Relaxed point defects in NiIrP6 (Pmmn)

Each is one defect in a periodic cell, named by the atoms that it adds and removes. Nearby atoms may have rearranged, and its site needn't be the most stable one. Unless it was free, the lattice is the bulk crystal's, which may come from another functional.

One interstitial He atom (HeIr8Ni8P48), relaxed in r2SCAN with the lattice free:
65
Lattice="0 0 -15.8296 -7.9403 0 15.8296 0 7.9575 15.8296" pbc="T T T"
P -0.834 0.872 -9.844
Ni 0 0 -7.914
P -1.985 0.832 -7.106
P -1.985 0.843 -4.87
P -1.985 3.136 -4.87
Ir -3.97 0 -3.958
Ir 0 0 -3.958
Ir 0 3.979 -3.958
P -3.136 0.872 -1.931
P -0.834 0.872 -1.931
P -3.136 3.107 -1.931
P -0.834 3.107 -1.931
P -0.871 5.968 -0.828
Ni -3.972 0.002 -0.002
P -1.985 0.835 0.808
P -4.843 1.989 0.822
P -1.985 3.143 0.808
He -1.985 5.968 1.958
P -1.985 0.845 3.048
P -1.985 3.134 3.048
P -7.057 1.989 3.113
P -4.854 1.989 3.113
Ir -7.939 0.001 3.96
Ir -3.971 0.001 3.96
Ir -3.971 3.978 3.96
P -3.088 5.968 4.807
P -0.882 5.968 4.807
P -3.136 0.872 5.986
P -3.136 3.107 5.986
P -0.834 3.107 5.986
P -5.955 4.811 7.108
P -3.097 5.968 7.095
P -0.873 5.968 7.095
Ni -3.97 0 7.916
Ni -3.97 3.979 7.916
Ni 0 3.979 7.916
P -7.067 1.989 8.737
P -4.843 1.989 8.737
P -1.985 3.147 8.723
P -7.106 4.851 9.845
P -4.804 4.851 9.845
P -4.804 7.085 9.845
P -7.057 1.989 11.027
P -4.854 1.989 11.027
Ir -3.97 3.979 11.871
P -3.087 5.968 12.715
P -0.884 5.968 12.715
P -5.955 4.821 12.784
P -5.955 7.115 12.784
P -5.955 4.811 15.021
P -3.099 5.968 15.002
P -5.955 7.126 15.021
Ni -7.939 0.002 15.828
Ni -7.939 3.977 15.828
Ni -3.972 3.977 15.828
P -7.068 1.989 16.652
P -7.104 4.849 17.761
P -4.807 4.849 17.761
P -7.104 7.087 17.761
P -4.807 7.087 17.761
Ir -7.939 3.978 19.79
P -5.955 4.821 20.701
P -5.955 7.115 20.701
P -5.955 7.125 22.937
P -7.106 7.085 25.675
